Relaxed structures: amorphous Hf37La31Ta25Si7 oxide

A learned potential made each cell by melting and quenching, and DFT then relaxed it at 0 K.

A cell of the glass, with its volume free (Hf12La10O65Si3Ta8), relaxed in r2SCAN+rVV10:
98
Lattice="10.9485 0 0 0 10.9485 0 0 0 10.9485" pbc="T T T"
Hf 9.076 10.538 0.033
O 4.472 3.106 0.132
O 0.627 7.712 0.108
Ta 6.895 8.361 0.75
Ta 1.192 9.438 0.834
Ta 6.131 3.28 0.941
Hf 0.426 2.075 1.041
O 5.368 9.798 1.002
O 9.556 1.217 1.06
O 1.823 0.412 1.221
O 6.477 1.479 1.236
O 7.524 4.654 1.171
O 1.673 5.552 1.213
La 9.722 6.383 1.322
O 5.119 7.405 1.465
O 2.186 2.916 1.71
O 2.765 8.636 1.693
O 10.49 9.643 1.705
O 7.739 10.004 1.805
O 10.526 3.812 1.874
O 7.606 7.202 2.119
O 4.365 0.746 2.537
O 5.495 4.017 2.62
Ta 6.073 10.812 2.664
Hf 1.813 4.503 2.936
Hf 6.931 5.41 3.03
Hf 2.558 1.391 3.117
O 0.517 1.438 3.249
Hf 4.065 7.591 3.21
O 10.818 7.129 3.251
La 9.486 0.067 3.409
Si 9.81 3.894 3.366
O 8.927 5.248 3.387
O 3.149 5.81 3.565
O 5.524 9.294 3.658
O 8.999 2.62 3.887
O 7.143 0.67 3.998
O 5.649 6.596 4.125
O 2.753 3.101 4.154
O 0.222 4.268 4.238
O 8.853 8.942 4.581
O 3.071 8.497 4.7
O 2.52 0.159 4.77
O 7.015 4.269 4.872
Ta 10.326 7.77 4.864
O 0.539 9.351 4.926
La 4.589 4.316 5.179
Si 2.104 9.605 5.319
O 5.442 2.121 5.465
O 9.489 0.791 5.646
Hf 7.529 2.128 5.551
La 6.761 8.296 5.614
La 0.355 2.345 5.683
O 0.68 6.678 5.902
O 8.952 6.774 5.995
O 9.115 3.331 6.555
Hf 7.949 5.096 6.569
La 4.102 0.753 6.662
O 2.507 2.47 6.707
O 3.355 5.725 6.828
O 6.252 6.178 6.92
O 2.342 9.807 6.928
O 7.367 0.627 7.02
O 5.523 9.666 6.982
Ta 1.547 5.757 7.253
O 6.819 3.33 7.374
Hf 9.362 10.907 7.444
O 0.623 4.092 7.508
O 10.659 9.365 7.71
O 0.24 1.033 7.809
O 8.021 9.21 7.816
O 4.424 3.36 8.373
O 8.579 5.401 8.441
O 1.054 7.012 8.544
Ta 6.514 10.335 8.494
Si 5.945 2.818 8.632
Hf 2.144 2.869 8.592
Hf 1.305 10.393 8.581
La 9.551 7.49 8.719
La 4.94 5.765 8.786
O 2.75 0.968 8.939
O 5.725 1.217 8.865
La 9.444 3.361 9.057
O 2.38 4.811 9.163
O 8.837 0.743 9.254
O 4.82 9.858 9.404
O 6.76 3.47 9.896
O 0.652 2.633 10.091
O 3.298 6.888 10.077
O 6.016 7.589 10.133
O 10.628 5.39 10.201
O 2.442 9.59 10.206
O 0.029 10.256 10.247
O 7.225 9.971 10.281
Ta 1.483 6.049 10.397
Hf 4.124 8.493 10.826
La 4.13 0.779 10.884
O 8.732 8.15 10.893

A cell of the glass, with its volume free (Hf13La11O69Si2Ta9), relaxed in r2SCAN+rVV10:
104
Lattice="11.3483 0 0 0 11.3483 0 0 0 11.3483" pbc="T T T"
O 3.794 0.028 0.144
La 6.873 7.861 0.052
O 6.428 10.679 0.199
O 1.194 10.431 0.321
O 9.375 3.937 0.389
O 1.46 1.836 0.594
O 1.146 4.457 0.63
La 5.438 1.757 0.894
O 2.226 7.875 0.893
O 4.983 6.462 1.037
O 10.922 7.575 1.186
Hf 11.13 3.16 1.284
O 8.472 9.106 1.282
Ta 2.413 0.32 1.441
O 10.371 1.179 1.434
Ta 3.98 8.346 1.646
O 7.638 1.632 1.678
O 5.751 4.112 1.686
O 8.021 6.331 1.841
Hf 7.697 10.992 1.843
O 3.552 1.459 2.392
La 7.994 3.958 2.433
La 1.435 6.125 2.444
Hf 9.251 7.709 2.413
O 3.235 9.939 2.369
O 10.383 4.599 2.639
O 5.773 8.505 2.573
O 3.026 4.478 2.652
O 1.165 0.031 2.993
Hf 4.728 5.349 2.982
O 3.57 7.055 3.023
O 6.213 11.083 3.069
O 0.529 2.569 3.243
O 9.325 10.704 3.171
Ta 10.706 0.727 3.306
O 10.613 7.99 3.948
O 8.111 8.365 4.112
O 9.648 2.096 4.161
La 2.796 2.74 4.299
O 5.913 6.379 4.38
Ta 6.228 8.163 4.412
Hf 10.727 3.937 4.52
O 4.852 3.965 4.591
O 1.062 5.014 4.655
O 1.8 7.615 4.711
La 2.234 9.923 4.767
Hf 5.684 0.095 4.942
O 8.027 4.145 5.065
O 4.777 9.329 5.051
O 10.861 11.111 5.09
O 3.801 0.673 5.152
O 6.691 1.744 5.241
Hf 9.631 9.473 5.166
O 10.041 5.704 5.334
Ta 0.289 6.872 5.522
O 7.749 10.582 5.567
Hf 6.23 3.526 6.007
O 11.074 8.538 6.319
La 9.123 1.318 6.415
O 1.941 2.3 6.514
O 10.494 3.407 6.54
O 6.569 8.307 6.502
Hf 8.828 4.818 6.905
O 2.792 9.882 6.95
O 5.609 10.917 6.986
O 6.666 5.215 7.242
O 8.559 6.781 7.204
O 0.632 6.352 7.293
O 9.196 9.616 7.3
O 7.858 2.998 7.423
Hf 4.564 9.149 7.381
Ta 7.383 10.095 7.506
O 5.279 2.591 7.608
O 4.622 7.201 7.759
La 3.595 0.912 7.863
Hf 0.639 2.752 7.852
O 10.876 1.101 8.061
Ta 6.768 6.921 8.157
O 7.784 0.379 8.29
La 10.238 7.78 8.548
La 2.583 6.398 8.616
O 1.583 4.274 8.841
O 6.452 8.997 8.805
Hf 6.797 2.136 9.012
O 9.505 4.619 8.95
O 4.153 10.124 9.165
O 1.911 1.822 9.329
O 8.121 7.3 9.542
O 5.468 0.772 9.812
O 5.886 6.145 9.777
O 1.031 7.679 9.798
O 8.741 2.154 9.888
Si 9.55 3.531 10.154
La 10.93 0.498 10.273
O 11.133 2.965 10.324
O 10.511 9.462 10.324
O 6.357 3.414 10.465
O 3.156 5.246 10.474
Ta 2.082 3.468 10.563
Si 4.971 10.585 10.56
O 3.831 3.032 11.087
Hf 5.049 4.861 11.071
Ta 0.591 8.64 11.337
O 4.706 8.984 11.303

A cell of the glass, with its volume free (Hf13La11O69Si2Ta9), relaxed in r2SCAN+rVV10:
104
Lattice="11.2554 0 0 0 11.2554 0 0 0 11.2554" pbc="T T T"
O 4.393 0.699 0.783
O 3.327 3.335 1.115
Hf 6.362 8.393 1.173
La 10.869 1.209 1.262
O 9.993 3.502 1.264
O 10.282 6.17 1.301
O 1.112 8.063 1.297
O 8.27 7.872 1.356
O 5.918 2.687 1.458
O 7.166 5.198 1.519
O 1.82 11.112 1.494
Ta 2.789 7.118 1.649
O 4.218 8.345 1.584
O 6.405 10.337 1.648
Hf 7.877 3.079 1.798
O 8.525 1.234 1.976
O 4.4 5.752 1.993
Si 3.452 4.462 2.274
Si 9.357 7.124 2.288
O 2.045 5.281 2.406
La 3.249 1.044 2.879
La 11.112 4.6 3.038
O 0.863 2.225 3.147
O 6.262 7.871 3.122
O 10.061 8.312 3.193
O 10.576 11.224 3.244
O 8.913 6.102 3.497
La 0.825 9.435 3.478
La 8.219 10.737 3.525
O 4.017 3.677 3.573
O 2.595 7.682 3.571
O 7.585 3.482 3.692
La 6.329 5.496 3.75
Hf 4.542 8.483 3.967
O 3.824 10.312 3.969
Hf 11.135 1.383 4.797
O 10.26 3.327 4.799
O 3.578 1.483 5.077
O 0.151 5.796 5.182
O 4.493 6.832 5.271
O 1.2 11.152 5.259
O 9.282 0.856 5.397
O 6.81 0.502 5.471
Ta 3.81 3.264 5.539
O 7.175 6.474 5.624
La 9.363 7.31 5.62
O 5.662 9.014 5.604
O 8.508 9.521 5.629
O 2.373 4.404 5.727
O 0.363 8.528 5.842
La 8.006 2.932 5.883
O 5.569 3.899 5.922
La 2.216 6.798 6.124
Ta 11.131 4.331 6.38
La 4.62 11.003 6.406
O 0.584 2.5 6.512
O 2.876 9.066 6.734
O 9.412 4.771 6.833
Ta 5.908 7.4 6.763
Ta 7.988 10.934 6.836
Hf 1.075 10.055 6.958
O 3.925 2.543 7.372
O 5.141 5.889 7.713
O 11.188 0.287 7.763
O 8.578 1.296 7.828
O 7.568 7.575 7.834
O 0.853 5.044 7.877
O 6.456 10.815 7.853
O 5.103 8.506 8.14
Hf 5.136 4.016 8.151
O 7.065 3.402 8.281
O 8.918 9.758 8.411
O 2.619 10.914 8.382
La 1.57 2.126 8.602
O 2.422 7.128 8.612
Hf 3.358 8.964 8.798
O 0.438 9.147 8.824
O 3.196 4.305 9.023
O 9.908 3.354 9.28
Ta 8.318 2.357 9.425
Hf 10.338 10.818 9.373
Ta 1.892 5.474 9.567
Hf 8.133 8.14 9.607
O 3.329 1.773 10.14
O 8.669 6.153 10.145
O 0.067 6.544 10.064
O 4.465 10.178 10.212
O 6.341 1.64 10.253
O 5.374 4.163 10.281
O 0.735 0.53 10.387
O 9.15 0.885 10.417
O 0.815 4.157 10.533
Ta 0.508 8.277 10.615
O 2.246 9.164 10.597
O 7.248 9.552 10.648
O 6.321 7.267 10.665
Hf 10.133 4.793 10.841
O 8.082 3.66 10.939
Hf 6.903 5.393 10.898
O 10.154 9.193 10.854
Hf 2.702 11.16 10.908
Hf 6.048 11.046 11.002
O 2.641 6.348 11.147
Ta 4.741 2.573 11.234

A cell of the glass, with its volume free (Hf12La10O65Si3Ta8), relaxed in r2SCAN+rVV10:
98
Lattice="11.1218 0 0 0 11.1218 0 0 0 11.1218" pbc="T T T"
O 5.31 6.599 0.111
La 2.055 6.245 0.225
O 1.109 1.812 0.545
O 0.378 4.507 0.745
O 7.273 4.65 0.66
O 2.865 8.193 0.703
Hf 1.695 9.751 0.708
O 9.258 0.855 0.758
Si 5.889 10.816 0.787
O 5.163 9.381 0.911
Ta 5.407 5.001 1.306
Hf 8.874 9.975 1.442
O 7.566 8.315 1.583
O 3.521 5.198 1.703
O 11.087 10.265 1.803
O 2.75 11.003 1.815
La 7.685 2.473 1.903
Hf 10.882 1.269 2.041
O 0.225 6.828 2.028
La 3.278 2.354 2.117
O 6.425 0.346 2.171
O 5.493 3.253 2.152
O 9.982 3.083 2.363
Ta 10.604 4.943 2.478
O 8.938 5.662 2.693
O 6.065 6.071 2.742
La 4.161 7.855 2.686
O 1.794 8.887 2.856
O 9.205 0.427 3.236
O 9.292 8.762 3.211
Ta 0.046 8.309 3.302
O 1.209 1.407 3.362
Hf 7.664 7.258 3.404
O 3.877 0.97 3.883
O 0.537 4.674 3.942
Hf 2.197 10.697 3.869
O 6.158 8.37 4.089
O 3.155 3.409 4.261
O 2.98 6.67 4.316
O 3.729 9.495 4.451
O 0.141 10.026 4.544
La 5.836 10.702 4.548
O 0.136 7.313 4.808
Ta 9.574 10.881 4.99
Hf 2.282 5.037 5.144
O 8.498 6.603 5.174
O 7.444 1.082 5.458
Ta 3.272 1.899 5.554
O 2.216 0.405 5.811
O 8.366 9.691 5.822
O 10.253 1.099 5.966
O 6.767 3.819 5.96
La 4.176 7.749 6.133
O 4.877 1.4 6.368
Hf 10.355 6.524 6.429
O 3.738 5.463 6.503
O 0.844 5.304 6.583
O 2.234 3.085 6.676
Hf 7.504 5.509 6.731
O 5.612 9.737 6.714
O 9.424 4.78 6.848
O 6.296 7.112 6.824
Ta 6.807 2.16 6.886
La 10.839 3.021 7.091
Hf 7.327 8.783 7.415
O 8.823 7.22 7.703
O 8.456 2.281 7.757
O 0.234 7.767 7.798
O 2.775 8.81 7.933
O 5.463 3.201 8.212
La 3.361 4.4 8.378
La 4.386 10.52 8.54
O 6.324 0.884 8.56
O 7.183 5.043 8.649
O 8.825 9.616 8.606
Si 1.644 7.902 8.653
O 0.081 1.231 8.823
O 2.367 6.486 9.038
O 6.076 8.883 9.116
O 3.326 1.87 9.168
Hf 9.866 8.072 9.421
La 8.725 0.719 9.544
O 1.128 3.664 9.516
Ta 1.58 1.482 9.858
Ta 5.469 2.295 9.879
O 10.447 5.807 9.885
O 0.896 8.384 10.064
O 2.121 10.822 10.144
O 9.617 3.459 10.184
Hf 8.291 5.121 10.158
Si 10.977 4.304 10.317
O 8.208 7.136 10.316
O 7.131 2.32 10.685
O 4.604 3.777 10.754
Hf 6.514 8.146 10.934
O 4.939 0.683 10.997
O 9.758 9.224 11.042
O 7.272 10.376 11.111

A cell of the glass, with its volume free (Hf13La11O69Si2Ta9), relaxed in r2SCAN+rVV10:
104
Lattice="11.3237 0 0 0 11.3237 0 0 0 11.3237" pbc="T T T"
O 5.887 2.427 0.14
O 8.763 10.97 0.148
O 2.111 1.924 0.411
Hf 0.195 4.86 0.39
O 9.976 6.308 0.434
Hf 8.024 9.096 0.463
Hf 5.184 4.474 0.714
O 4.935 0.341 0.897
O 0.468 9.424 1.037
Hf 1.423 11.225 0.997
O 3.549 8.903 1.238
O 4.7 6.274 1.325
La 9.698 1.63 1.398
O 1.968 4.81 1.51
O 7.39 1.068 1.709
O 4.024 2.996 1.681
O 11.231 3.48 1.756
O 6.243 9.253 1.824
O 6.635 3.974 2.042
Si 9.673 6.62 2.02
O 8.82 8.023 2.131
Hf 1.882 2.961 2.22
La 2.44 6.993 2.152
Hf 5.716 1.935 2.286
Ta 4.553 10.219 2.288
O 0.575 1.159 2.573
O 11.152 6.848 2.611
O 2.75 11.013 2.576
O 8.843 5.458 2.766
O 8.97 2.628 3.447
O 9.637 11.291 3.434
O 5.327 0.319 3.496
Ta 7.787 4.089 3.648
La 6.241 7.668 3.699
La 10.559 9.048 3.681
O 4.461 9.154 3.866
O 2.638 3.349 4.03
O 6.328 2.717 4.146
O 3.821 6.329 4.187
O 1.643 7.981 4.321
O 6.62 5.507 4.44
Hf 11.002 0.985 4.55
O 7.992 9.269 4.641
La 7.557 0.508 4.657
O 0.307 10.477 5.05
La 2.69 10.435 5.101
O 1.62 1.23 5.233
La 4.764 4.292 5.241
O 11.191 3.027 5.394
Ta 2.574 6.88 5.536
O 8.351 3.931 5.598
O 2.007 5.011 5.837
O 9.985 7.947 5.758
Ta 1.821 3.036 5.86
O 9.439 1.383 6.021
O 3.466 8.387 6.326
O 3.634 2.465 6.362
O 6.353 8.248 6.455
Ta 8.211 8.706 6.471
O 6.142 0.892 6.576
Ta 9.643 3.2 6.648
O 10.536 5.019 6.875
O 4.033 5.93 6.951
O 1.147 7.159 7.018
Ta 10.619 6.803 7.229
O 3.596 11.179 7.249
O 8.553 10.241 7.36
Ta 4.757 1.391 7.631
O 1.433 3.212 7.743
Hf 4.823 7.673 7.669
O 5.397 3.409 7.824
O 8.793 7.365 7.805
O 8.525 3.804 8.292
O 0.854 0.232 8.422
O 6.348 6.35 8.367
O 10.395 2.255 8.594
La 1.92 5.436 8.73
O 4.055 9.024 8.936
Hf 2.547 10.485 8.939
Ta 5.287 4.879 8.99
O 3.02 1.603 9.097
O 10.95 6.625 9.126
La 9.989 10.922 9.273
O 5.399 0.935 9.436
O 4.033 6.378 9.403
O 1.027 9.171 9.417
Hf 1.059 1.996 9.452
Si 9.161 2.907 9.501
La 8.428 6.104 9.814
O 8.309 1.604 9.934
O 0.932 3.933 10.164
O 4.039 3.914 10.297
O 9.532 8.7 10.406
O 6.475 4.795 10.451
O 6.57 9.957 10.619
O 9.602 3.804 10.768
Hf 0.114 8.126 10.769
O 2.798 11.006 10.824
O 11.311 0.784 10.946
Hf 3.99 1.746 10.901
Hf 6.872 0.59 11.013
La 4.985 8.114 10.981
O 1.344 6.605 11.176
O 7.194 7.386 11.172

A cell of the glass, with its volume free (Hf13La10O65Si2Ta8), relaxed in r2SCAN+rVV10:
98
Lattice="11.0162 0 0 0 11.0162 0 0 0 11.0162" pbc="T T T"
O 3.076 1.553 0.002
O 7.555 9.818 0.182
Hf 7.135 5.261 0.464
La 4.164 7.014 0.457
O 4.851 10.596 0.488
O 2.076 5.962 0.897
Hf 4.923 1.674 0.965
O 0.963 3.413 1.141
O 8.259 3.732 1.133
O 6.979 1.388 1.218
O 7.439 7.351 1.186
O 4.072 3.31 1.844
La 0.804 7.841 1.81
O 2.298 10.575 1.891
O 5.799 5.428 1.993
O 9.539 9.207 1.979
La 7.059 10.429 2.396
O 11.001 1.289 2.569
La 2.107 2.034 2.725
O 10.178 6.004 2.726
O 3.275 7.945 2.687
O 4.705 0.753 2.822
La 9.336 2.932 3.064
Ta 4.855 4.23 3.337
Hf 3.65 10.018 3.327
Hf 10.345 10.551 3.271
La 8.138 7.029 3.438
O 8.673 0.708 3.532
O 5.572 9.218 3.809
O 1.437 6.325 3.85
O 0.827 9.282 3.905
O 6.152 3.163 4.003
Si 10.929 5.728 4.161
O 4.565 5.961 4.31
O 3.481 3.368 4.381
O 0.013 4.136 4.484
O 8.091 4.899 4.498
Ta 3.077 7.064 4.487
O 2.749 0.32 4.553
O 9.122 9.558 4.728
O 3.176 8.851 5.073
O 6.716 0.283 5.246
O 10.937 0.488 5.22
O 10.155 6.749 5.186
O 8.831 2.436 5.507
O 7.492 7.675 5.508
La 4.848 1.762 5.636
Hf 1.383 10.087 5.671
Hf 8.677 0.308 5.753
Hf 6.216 9.278 5.78
Ta 8.046 4.088 6.161
O 2.539 6.362 6.267
Hf 9.284 8.189 6.437
La 0.222 2.543 6.507
O 10.932 9.277 6.82
O 4.836 10.58 6.845
O 6.563 3.125 6.854
O 5.313 8.008 7
O 7.887 9.789 6.989
O 2.449 0.786 7.122
O 9.69 4.211 7.157
O 2.173 3.604 7.283
O 2.441 9.289 7.422
O 9.688 0.863 7.609
O 7.457 5.483 7.6
Si 3.411 10.535 7.609
Ta 2.871 5.262 7.745
O 4.75 5.226 7.804
O 9.929 7.072 8.015
O 4.487 2.423 8.191
Hf 6.05 6.944 8.434
Hf 5.906 3.692 8.756
Hf 9.311 5.367 8.815
O 0.653 2.076 8.881
Hf 2.693 1.981 8.993
La 0.804 8.307 8.961
O 2.121 6.277 9.104
O 3.768 10.942 9.133
O 7.58 8.122 9.157
Ta 10.445 0.51 9.311
O 7.01 1.412 9.299
La 6.26 10.173 9.311
O 7.932 3.869 9.575
O 9.665 9.823 9.606
O 4.974 8.109 9.702
O 2.855 3.913 9.765
O 10.9 4.808 9.838
O 1.161 10.732 9.783
O 5.774 5.557 10.024
O 8.562 6.247 10.446
O 9.56 1.45 10.705
Ta 7.836 2.268 10.746
O 5.867 3.145 10.815
Ta 1.429 4.576 10.847
Ta 8.661 8.28 10.82
O 10.524 7.796 10.924
O 2.362 8.51 10.975
Hf 2.857 10.425 10.992
